Relaxed structures from a DFT study of Ti(NH)I2 adsorbed on N/Ti-terminated TiN(100)

They can include metastable forms and reference structures, such as a clean host or a free molecule. Learned potentials proposed many of the starting structures, and made any amorphous part.

A slab (HI2N49Ti49), relaxed in rev-vdW-DF2 with the first 48 atoms held:
101
Lattice="10.7848 0 0 -4.148 9.9552 0 0 0 22.5" pbc="T T F"
N 0.01 0 6
Ti 2.084 0.415 6
N 4.158 0.83 6
Ti 6.232 1.244 6
N 8.306 1.659 6
Ti -0.405 2.074 6
N 1.669 2.489 6
Ti 3.743 2.904 6
N 5.817 3.318 6
Ti 7.891 3.733 6
N -0.82 4.148 6
Ti 1.254 4.563 6
N 3.328 4.978 6
Ti 5.402 5.392 6
N 7.476 5.807 6
Ti -1.234 6.222 6
N 0.84 6.637 6
Ti 2.914 7.052 6
N 4.988 7.466 6
Ti 7.062 7.881 6
N -1.649 8.296 6
Ti 0.425 8.711 6
N 2.499 9.126 6
Ti 4.573 9.54 6
Ti 0.01 0 8.115
N 2.084 0.415 8.115
Ti 4.158 0.83 8.115
N 6.232 1.244 8.115
Ti 8.306 1.659 8.115
N -0.405 2.074 8.115
Ti 1.669 2.489 8.115
N 3.743 2.904 8.115
Ti 5.817 3.318 8.115
N 7.891 3.733 8.115
Ti -0.82 4.148 8.115
N 1.254 4.563 8.115
Ti 3.328 4.978 8.115
N 5.402 5.392 8.115
Ti 7.476 5.807 8.115
N -1.234 6.222 8.115
Ti 0.84 6.637 8.115
N 2.914 7.052 8.115
Ti 4.988 7.466 8.115
N 7.062 7.881 8.115
Ti -1.649 8.296 8.115
N 0.425 8.711 8.115
Ti 2.499 9.126 8.115
N 4.573 9.54 8.115
Ti 6.219 1.245 10.223
N 8.306 1.659 10.237
Ti -0.393 2.048 10.217
Ti 3.746 2.89 10.22
N 5.819 3.32 10.238
Ti 7.892 3.725 10.209
N -0.821 4.152 10.24
Ti 1.257 4.561 10.213
N 3.328 4.977 10.236
Ti 5.399 5.389 10.213
N 7.476 5.81 10.242
Ti -1.237 6.264 10.23
N 0.837 6.641 10.24
Ti 2.903 7.049 10.208
N 4.989 7.467 10.24
Ti 7.079 7.91 10.223
Ti 0.394 8.725 10.225
N 2.498 9.126 10.24
Ti 4.595 9.551 10.222
N 0.02 0.001 10.258
N 4.152 0.828 10.259
N 1.671 2.478 10.256
N -1.65 8.296 10.257
Ti 2.088 0.384 10.386
Ti 8.296 1.673 12.23
Ti 5.823 3.337 12.233
Ti -0.834 4.154 12.224
Ti 3.339 4.985 12.227
Ti 7.461 5.799 12.229
Ti 0.857 6.63 12.23
Ti 4.978 7.448 12.227
Ti 2.516 9.115 12.225
Ti 4.243 0.868 12.326
N -0.411 2.095 12.34
Ti 1.656 2.559 12.252
N 3.746 2.926 12.345
N 7.027 7.859 12.332
N 0.462 8.706 12.331
Ti 6.559 9.952 12.326
N 6.261 1.251 12.353
N 7.892 3.737 12.376
N 1.256 4.564 12.38
N 5.401 5.395 12.38
N -1.229 6.188 12.371
N 2.914 7.051 12.376
Ti -1.635 8.225 12.424
N 4.547 9.532 12.351
N 2.087 0.412 12.515
Ti 2.141 0.137 14.476
N -1.66 8.329 14.459
H -1.522 7.589 15.153
I 10.413 0.373 15.38
I 4.375 1.312 15.382

A slab (HI2N49Ti49), relaxed in rev-vdW-DF2 with the first 48 atoms held:
101
Lattice="10.7848 0 0 -4.148 9.9552 0 0 0 22.5" pbc="T T F"
N 0.01 0 6
Ti 2.084 0.415 6
N 4.158 0.83 6
Ti 6.232 1.244 6
N 8.306 1.659 6
Ti -0.405 2.074 6
N 1.669 2.489 6
Ti 3.743 2.904 6
N 5.817 3.318 6
Ti 7.891 3.733 6
N -0.82 4.148 6
Ti 1.254 4.563 6
N 3.328 4.978 6
Ti 5.402 5.392 6
N 7.476 5.807 6
Ti -1.234 6.222 6
N 0.84 6.637 6
Ti 2.914 7.052 6
N 4.988 7.466 6
Ti 7.062 7.881 6
N -1.649 8.296 6
Ti 0.425 8.711 6
N 2.499 9.126 6
Ti 4.573 9.54 6
Ti 0.01 0 8.115
N 2.084 0.415 8.115
Ti 4.158 0.83 8.115
N 6.232 1.244 8.115
Ti 8.306 1.659 8.115
N -0.405 2.074 8.115
Ti 1.669 2.489 8.115
N 3.743 2.904 8.115
Ti 5.817 3.318 8.115
N 7.891 3.733 8.115
Ti -0.82 4.148 8.115
N 1.254 4.563 8.115
Ti 3.328 4.978 8.115
N 5.402 5.392 8.115
Ti 7.476 5.807 8.115
N -1.234 6.222 8.115
Ti 0.84 6.637 8.115
N 2.914 7.052 8.115
Ti 4.988 7.466 8.115
N 7.062 7.881 8.115
Ti -1.649 8.296 8.115
N 0.425 8.711 8.115
Ti 2.499 9.126 8.115
N 4.573 9.54 8.115
N 0.011 0.001 10.24
Ti 2.101 0.444 10.223
Ti 6.2 1.258 10.225
N 8.305 1.659 10.24
Ti -0.382 2.084 10.222
Ti 7.878 3.734 10.224
N -0.82 4.148 10.238
Ti 1.267 4.536 10.217
Ti 5.405 5.379 10.219
N 7.479 5.809 10.238
Ti -1.234 6.213 10.209
N 0.838 6.641 10.239
Ti 2.917 7.05 10.213
N 4.987 7.466 10.236
Ti 7.058 7.878 10.213
N -1.65 8.299 10.242
Ti 0.422 8.753 10.23
N 2.496 9.13 10.24
Ti 4.562 9.538 10.208
N 4.158 0.829 10.257
N 1.679 2.49 10.258
N 5.811 3.316 10.259
N 3.331 4.966 10.256
Ti 3.748 2.874 10.386
Ti 8.323 1.649 12.225
Ti -0.83 4.162 12.23
Ti 7.482 5.826 12.234
Ti 0.825 6.642 12.223
Ti 4.998 7.474 12.227
Ti -1.665 8.287 12.229
Ti 2.516 9.12 12.23
Ti 6.637 9.937 12.227
N 2.05 0.393 12.333
N 6.269 1.24 12.331
Ti 1.581 2.487 12.326
Ti 5.902 3.357 12.326
N 1.249 4.585 12.34
Ti 3.316 5.048 12.251
N 5.404 5.415 12.344
Ti 4.173 0.759 12.425
N -0.43 2.066 12.351
N 7.92 3.74 12.353
N -1.234 6.226 12.377
N 2.915 7.053 12.38
N 7.06 7.883 12.38
N 0.43 8.677 12.37
N 4.573 9.54 12.376
N 3.746 2.901 12.516
N 4.148 0.863 14.459
Ti 3.802 2.626 14.477
H 4.28 0.117 15.148
I 1.288 2.869 15.377
I 6.034 3.806 15.379
